Relaxed structures: Pm-3m ScPd3(100) on Ima2 Ba2In2O5(100)

5 cells of ScPd3(100) on 2 of Ba2In2O5(100), with [02-1] along [01-1]; the film is strained by −2.6% and −5.0% in the plane and +4.2% along its normal. The learned potential PET-MAD placed the film on the substrate, for up to three pairs of terminations. DFT then relaxed up to 6 Å on each side of the interface, with the rest of the substrate held and the rest of the film rigid, and the same atoms of each slab alone.

The strained slab of Pm-3m ScPd3(100) alone (45 Pd and 15 Sc atoms), relaxed in r2SCAN+rVV10:
60
Lattice="5.9602 6.109 0 -5.9602 6.109 0 0 0 24" pbc="T T F"
Pd 0.393 1.705 6.894
Pd 1.585 5.37 6.894
Pd -1.991 6.592 6.894
Pd 2.777 9.036 6.894
Pd -0.799 10.258 6.894
Sc 2.777 2.927 6.99
Sc -0.799 4.149 6.99
Sc -4.375 5.37 6.99
Sc 3.969 6.592 6.99
Sc 0.393 7.814 6.99
Pd -1.395 2.316 8.922
Pd 0.989 3.538 8.925
Pd -2.587 4.76 8.925
Pd 3.373 4.76 8.922
Pd -0.203 5.982 8.922
Pd 5.757 5.982 8.925
Pd -3.779 7.204 8.922
Pd 2.181 7.204 8.925
Pd -1.395 8.426 8.925
Pd 0.989 9.647 8.922
Pd 0.393 1.705 10.984
Sc 2.777 2.927 11.027
Sc -0.799 4.149 11.027
Sc -4.375 5.371 11.027
Pd 1.585 5.371 10.984
Pd -1.991 6.593 10.984
Sc 3.97 6.593 11.027
Sc 0.393 7.814 11.027
Pd 2.777 9.036 10.984
Pd -0.799 10.258 10.984
Pd -1.395 2.316 13.052
Pd 0.99 3.538 13.052
Pd -2.587 4.76 13.052
Pd 3.373 4.76 13.052
Pd -0.203 5.981 13.052
Pd 5.758 5.982 13.052
Pd -3.779 7.203 13.052
Pd 2.182 7.204 13.052
Pd -1.395 8.425 13.052
Pd 0.989 9.647 13.052
Pd 0.393 1.708 15.091
Pd 1.585 5.373 15.091
Pd -1.991 6.595 15.091
Pd 2.777 9.039 15.091
Pd -0.799 10.261 15.091
Sc 2.776 2.927 15.157
Sc -0.8 4.149 15.157
Sc -4.376 5.371 15.157
Sc 3.968 6.593 15.157
Sc 0.392 7.814 15.157
Pd -1.396 2.317 17.12
Pd 0.988 3.54 17.118
Pd -2.588 4.762 17.118
Pd 3.372 4.761 17.12
Pd -0.204 5.982 17.12
Pd 5.756 5.983 17.118
Pd -3.78 7.204 17.12
Pd 2.18 7.205 17.118
Pd -1.396 8.427 17.118
Pd 0.988 9.648 17.12
